Relaxed surfaces of Y3CuGeSe7 (P63)

Miller indices refer to the conventional cell with roughly a = 10.3 Å, c = 6.2 Å. A slab's termination, or an adsorbate's site, needn't be the most stable one. Unless it was free, the lattice is the bulk crystal's, which may come from another functional.

A (10-10) slab (4 Cu, 4 Ge, 28 Se and 12 Y atoms), relaxed in r2SCAN:
48
Lattice="6.1777 0 0 0 10.2673 0 0 0 32.7029" pbc="T T F"
Se 1.446 1.763 7.677
Se 1.42 8.128 8.08
Ge 0.539 10.229 8.851
Se 4.375 10.188 8.891
Y 0.225 5.645 9.095
Se 3.011 5.262 9.344
Y 3.02 2.313 9.979
Se 5.852 3.237 10.493
Y 3.099 8.116 10.548
Se 1.472 0.143 11.08
Se 5.892 7.262 11.126
Cu 2.792 5.096 11.718
Cu 5.69 5.067 11.946
Se 2.772 2.986 12.796
Se 4.626 9.96 12.773
Y 0.009 2.14 13.123
Se 2.8 6.948 13.193
Y 0.063 7.663 13.932
Se 5.886 4.837 14.258
Se 1.276 10.264 14.897
Ge 3.617 10.258 14.884
Y 3.092 4.715 15.04
Se 4.626 1.97 15.691
Se 4.626 8.554 16.198
Se 1.538 6.847 16.504
Se 1.537 3.163 17.012
Y 0.003 0.419 17.663
Ge 0.529 5.143 17.819
Se 4.365 5.137 17.806
Se 2.797 0.296 18.445
Y 3.151 7.738 18.771
Se 5.889 8.453 19.509
Y 3.098 2.994 19.579
Se 5.861 2.147 19.907
Se 1.537 5.441 19.93
Cu 2.602 0.067 20.757
Cu 5.88 0.037 20.985
Se 4.56 4.99 21.622
Se 2.803 8.139 21.577
Se 2.763 1.897 22.21
Y 0.01 7.285 22.155
Y 6.109 2.821 22.724
Se 6.1 10.139 23.359
Y 3.314 9.756 23.608
Se 1.286 5.213 23.812
Ge 3.628 5.172 23.852
Se 4.509 7.273 24.623
Se 4.535 3.371 25.026

A (10-10) slab (4 Cu, 4 Ge, 28 Se and 12 Y atoms), relaxed in r2SCAN:
48
Lattice="6.1777 0 0 0 10.2673 0 0 0 33.0835" pbc="T T F"
Se 4.873 4.982 8.509
Cu 1.553 10.184 8.452
Se 2.645 8.119 8.574
Se 2.697 1.914 8.779
Y 0.161 7.408 9.411
Se 5.696 10.157 9.635
Y 0.239 2.614 9.724
Ge 3.806 5.152 10.604
Se 1.453 5.122 10.714
Y 3.176 9.974 10.749
Se 4.617 7.12 11.659
Se 4.699 3.414 11.937
Se 1.596 1.716 12.266
Se 1.556 8.319 12.617
Y 0.098 5.476 13.401
Ge 0.577 10.262 13.539
Se 4.416 0.012 13.555
Se 2.833 5.356 14.254
Y 3.165 2.56 14.631
Se 5.937 3.21 15.206
Y 3.161 8.057 15.217
Se 5.936 7.289 15.576
Se 1.6 0.226 15.668
Cu 5.797 5.147 16.513
Cu 2.708 5.121 16.57
Se 4.689 10.041 17.416
Se 2.847 2.979 17.508
Y 0.072 2.21 17.866
Se 2.848 7.057 17.878
Y 0.076 7.707 18.452
Se 5.922 4.911 18.829
Ge 3.666 0.005 19.545
Se 1.328 10.255 19.529
Y 3.187 4.791 19.682
Se 4.645 1.948 20.467
Se 4.685 8.552 20.817
Se 1.61 6.854 21.146
Se 1.528 3.147 21.425
Y 0.088 0.293 22.335
Se 4.541 5.146 22.37
Ge 0.717 5.115 22.48
Se 2.608 0.11 23.448
Y 3.328 7.654 23.36
Y 3.25 2.859 23.673
Se 5.785 8.353 24.305
Se 5.733 2.149 24.51
Cu 4.642 0.083 24.632
Se 1.784 5.286 24.575

A (10-11) slab (6 Cu, 6 Ge, 42 Se and 18 Y atoms), relaxed in r2SCAN with the first 34 atoms held:
72
Lattice="10.2673 0 0 5.1337 10.8271 0 0 0 30.7047" pbc="T T F"
Y 2.947 6.037 12.483
Se 4.872 8.614 12.541
Se 3.158 3.044 12.649
Se 10.016 10.556 12.723
Se 10.518 4.975 12.839
Se 6.847 2.672 12.908
Y 7.712 5.48 12.87
Y 12.823 10.408 13.207
Se 10.267 1.151 13.65
Y 7.32 9.851 13.594
Cu 10.267 8.573 13.944
Se 5.134 5.347 14.495
Se 12.406 7.871 14.589
Se 8.38 7.514 14.837
Y 4.742 2.37 15.031
Ge 10.267 2.488 15.575
Se 8.554 4.121 15.662
Se 7.021 0.715 15.799
Se 1.975 3.749 15.921
Se 2.995 0.358 16.047
Se 5.395 9.006 16.029
Y 10.659 6.216 16.119
Ge 5.134 6.685 16.421
Cu 10.267 10.335 16.48
Se 10.006 1.312 17.614
Y 13.214 9.562 17.556
Se 3.158 6.569 17.723
Se 4.883 3.253 17.797
Se 10.518 8.5 17.913
Y 7.712 9.005 17.943
Se 6.847 6.196 17.981
Y 7.689 3.106 18.28
Y 2.186 2.549 18.667
Se 10.267 4.675 18.723
Se 9.818 7.616 7.979
Se 5.007 8.25 8.472
Y 12.55 7.147 8.615
Cu 10.171 5.511 9.1
Y 7.32 6.465 9.122
Se 5.101 1.665 9.336
Se 12.324 4.637 9.448
Se 8.463 4.132 9.846
Y 9.687 9.809 10.093
Se 1.923 0.23 10.41
Ge 5.083 9.727 10.427
Se 8.627 0.603 10.453
Se 5.325 5.346 10.879
Se 12.069 8.318 10.959
Y 10.691 2.724 11.097
Ge 5.13 2.956 11.265
Se 8.064 7.837 11.322
Cu 10.249 6.922 11.542
Cu 5.146 1.279 19.018
Se 7.296 0.59 19.607
Se 5.147 8.764 19.733
Se 3.293 0.136 19.848
Y 4.644 5.833 19.999
Se 6.902 4.273 20.794
Se 10.483 1.51 20.928
Se 8.739 7.637 20.938
Ge 10.272 5.837 20.952
Se 3.02 3.806 21.055
Se 12.327 7.1 21.148
Y 10.868 9.577 21.103
Cu 5.141 2.892 21.453
Ge 5.106 10.082 21.739
Y 8.06 2.18 22.185
Y 2.671 1.337 22.339
Se 9.899 4.405 22.809
Se 13.326 10.186 22.88
Se 5.366 1.104 22.97
Se 6.808 9.782 23.29

A (11-22) slab (8 Cu, 8 Ge, 56 Se and 24 Y atoms), relaxed in r2SCAN with the first 42 atoms held:
96
Lattice="11.9826 0 0 0 17.7835 0 0 0 26.9918" pbc="T T F"
Se 4.104 13.147 11.402
Cu 6.154 0 11.486
Se 0.444 6.567 11.467
Cu 0.163 8.892 11.486
Se 9.871 13.981 11.537
Se 6.005 2.325 11.726
Y 6.717 14.606 11.663
Se 2.866 3.802 12.147
Y 0.055 12.069 12.066
Ge 0.656 2.964 12.306
Se 8.633 4.636 12.282
Ge 6.647 5.928 12.306
Se 4.603 16.404 12.569
Se 10.379 9.837 12.699
Se 7.031 11.856 12.943
Se 1.04 14.82 12.943
Se 7.389 8.058 13.03
Y 10.5 16.534 12.992
Se 3.654 7.947 13.14
Y 10.183 6.964 13.182
Y 4.173 10.819 13.194
Se 0.949 0.834 13.3
Se 9.43 1.38 13.27
Y 3.857 1.249 13.384
Se 11.687 4.256 14.048
Cu 7.746 0 14.132
Cu 1.755 8.892 14.132
Se 8.028 15.459 14.114
Se 5.472 5.09 14.183
Y 2.319 5.715 14.309
Se 1.607 11.216 14.372
Y 7.639 3.177 14.713
Se 10.449 12.694 14.793
Se 4.234 13.528 14.928
Ge 8.24 11.856 14.952
Ge 2.248 14.82 14.952
Se 0.204 7.512 15.216
Se 5.98 0.945 15.346
Se 2.632 2.964 15.59
Se 8.623 5.928 15.59
Y 6.101 7.642 15.638
Se 2.99 16.949 15.677
Se 3.731 11.749 7.616
Se 9.731 15.139 7.607
Se 0.961 8.24 7.999
Se 6.767 1.651 8.292
Y 7.515 16.731 8.255
Y 1.169 10.978 8.522
Se 2.478 5.155 8.628
Se 5.151 15.66 8.927
Y 11.702 5.925 9.013
Cu 4.966 0.25 9.11
Cu 10.92 8.904 9.068
Se 10.53 11.194 9.385
Se 1.012 13.742 9.412
Se 7.205 12.544 9.472
Ge 4.974 11.802 9.561
Ge 10.926 14.958 9.592
Y 4.257 3.259 9.656
Se 9.3 7.369 9.754
Se 2.922 0.879 10.049
Se 11.316 3.104 10.26
Se 5.437 5.879 10.282
Y 2.961 7.522 10.272
Se 11.848 16.967 10.397
Se 5.338 9.627 10.507
Y 2.68 15.859 10.532
Y 8.523 2.083 10.674
Y 8.297 9.983 10.692
Se 8.295 16.984 10.835
Se 2.018 10.28 11.016
Y 5.702 15.862 15.635
Y 11.709 1.951 15.686
Y 11.281 10.035 15.875
Se 11.149 16.948 15.865
Se 8.517 9.744 16.046
Se 4.971 10.206 15.964
Y 9.468 14.825 16.476
Se 7.264 13.162 16.723
Cu 9.208 0.075 16.813
Se 3.603 6.641 16.75
Cu 3.175 8.918 16.759
Y 2.834 11.863 16.751
Se 1.086 13.995 16.903
Se 9.181 2.41 17.026
Se 5.924 4.077 17.601
Ge 3.744 3.149 17.726
Se 11.967 4.151 17.904
Y 1.039 6.947 17.877
Se 7.583 16.496 17.885
Y 6.671 1.397 17.989
Ge 9.44 5.798 17.952
Se 1.379 9.844 18
Se 10.452 7.916 18.374
Se 4.039 1.136 18.854
Se 2.014 4.388 19.127

A (10-12) slab (8 Cu, 8 Ge, 56 Se and 24 Y atoms), relaxed in r2SCAN with the first 37 atoms held:
96
Lattice="10.2673 0 0 0 18.826 0 0 0 26.8192" pbc="T T F"
Cu 0 1.89 11.209
Cu 5.134 11.303 11.209
Se 3.158 16.754 11.39
Se 6.847 16.325 11.539
Se 7.272 10.453 11.641
Se 3.42 6.553 11.663
Se 7.109 6.124 11.812
Se 3.246 10.042 11.783
Se 0 14.661 11.843
Y 2.947 0.855 12.036
Se 0.251 18.562 12.093
Y 7.712 0.214 12.259
Y 5.525 8.447 12.669
Se 4.872 3.321 12.786
Ge 0 8.817 13.085
Se 0.262 11.158 13.334
Se 10.016 5.142 13.486
Y 4.742 15.463 13.501
Se 7.021 13.662 13.796
Se 5.134 18.474 13.788
Y 2.556 4.869 13.911
Se 2.995 13.251 13.938
Cu 0 2.903 14.126
Y 7.32 4.229 14.134
Cu 5.134 12.316 14.126
Ge 0 15.43 14.058
Se 8.292 8.354 14.308
Se 1.714 7.926 14.456
Se 2.139 2.053 14.558
Se 8.554 16.979 14.581
Se 8.38 1.642 14.701
Se 1.975 16.551 14.73
Se 5.134 6.261 14.761
Se 5.385 10.163 15.011
Y 8.081 11.281 14.954
Y 2.578 10.641 15.177
Y 0.392 0.047 15.587
Ge 10.234 13.292 7.751
Se 5.164 16.248 7.877
Se 9.626 3.341 8.003
Se 9.295 6.833 8.02
Se 6.898 11.896 8.054
Y 4.533 13.45 8.231
Se 1.367 6.28 8.285
Se 2.944 11.086 8.293
Cu 5.171 10.381 8.513
Y 2.091 3.179 8.555
Se 8.761 15.064 8.643
Cu 10.187 1.129 8.651
Se 2.139 0.445 8.82
Se 4.99 4.106 8.825
Se 1.943 14.514 8.768
Y 7.298 2.105 8.938
Se 5.627 8.156 9.106
Se 8.446 18.498 9.129
Y 8.106 9.519 9.204
Y 2.896 8.546 9.493
Se 9.988 11.684 9.723
Y 0.502 16.832 9.777
Ge 5.132 17.03 10.03
Se 5.329 0.596 10.393
Y 9.731 5.218 10.462
Y 7.79 13.36 10.681
Se 0.002 8.113 10.849
Se 4.847 13.603 10.915
Y 2.056 12.57 11.038
Ge 5.117 4.958 11.059
Se 1.753 3.479 11.194
Se 8.114 2.921 11.396
Se 10.001 13.626 15.564
Ge 5.098 0.194 16.125
Se 5.341 2.583 16.113
Y 9.808 7 16.208
Y 7.685 15.115 16.529
Se 4.892 15.452 16.478
Se 1.742 5.26 16.669
Y 2.208 14.445 16.706
Se 8.154 4.811 16.819
Se 10.246 10.213 16.841
Cu 10.248 3.774 16.962
Cu 5.107 13.237 17.146
Ge 5.068 6.697 17.225
Y 7.78 2.124 17.41
Y 2.886 2.871 17.416
Se 3.091 18.792 17.359
Se 6.912 18.266 17.501
Se 7.299 12.344 17.622
Se 3.356 8.317 17.65
Se 3.235 11.958 17.683
Se 7.091 7.939 17.812
Y 5.379 10.133 17.776
Se 0.199 1.665 18.001
Se 9.775 15.923 18.335
Se 4.739 4.848 18.663
Ge 9.548 11.548 18.795
Se 0.596 13.907 18.996

A (0001) slab (4 Cu, 4 Ge, 28 Se and 12 Y atoms), relaxed in r2SCAN with the first 22 atoms held:
48
Lattice="10.2673 0 0 -5.1337 8.8918 0 0 0 28.3995" pbc="T T F"
Se 4.872 0.834 11.742
Se 7.109 3.802 11.742
Se 3.42 4.256 11.742
Cu 0 0 12.871
Se -0.251 2.325 13
Se 3.246 7.512 13
Se -2.995 7.947 13
Y 7.32 1.249 13.313
Y 2.556 1.928 13.313
Y 5.525 5.715 13.313
Ge 0 5.928 13.828
Se 5.134 2.964 14.572
Se 1.714 4.636 14.831
Se -1.975 5.09 14.831
Se 0.262 8.058 14.831
Cu 0 0 15.959
Se 8.129 0.945 16.089
Se 1.888 1.38 16.089
Se 5.385 6.567 16.089
Y -0.392 3.177 16.402
Y 2.578 6.964 16.402
Y -2.186 7.642 16.402
Ge 0 5.928 8.102
Se 1.84 4.674 8.478
Se -2.006 4.961 8.478
Se 0.166 8.149 8.478
Cu 0 0 9.98
Se 8.126 0.915 9.979
Se 1.863 1.397 9.979
Se 5.412 6.58 9.979
Y -0.39 3.096 10.271
Y 2.647 7.006 10.271
Y -2.258 7.681 10.271
Ge 5.134 2.964 10.712
Se 0 5.928 11.47
Ge 5.134 2.964 16.905
Se 0 5.928 17.58
Se 4.981 0.716 17.752
Se 7.157 3.955 17.752
Se 3.264 4.22 17.752
Y 7.387 1.501 19.148
Y 2.74 1.744 19.148
Y 5.274 5.647 19.148
Cu 0 0 19.175
Se -0.111 2.357 19.255
Se 3.148 7.617 19.255
Se -3.037 7.81 19.255
Se 5.134 2.964 20.537
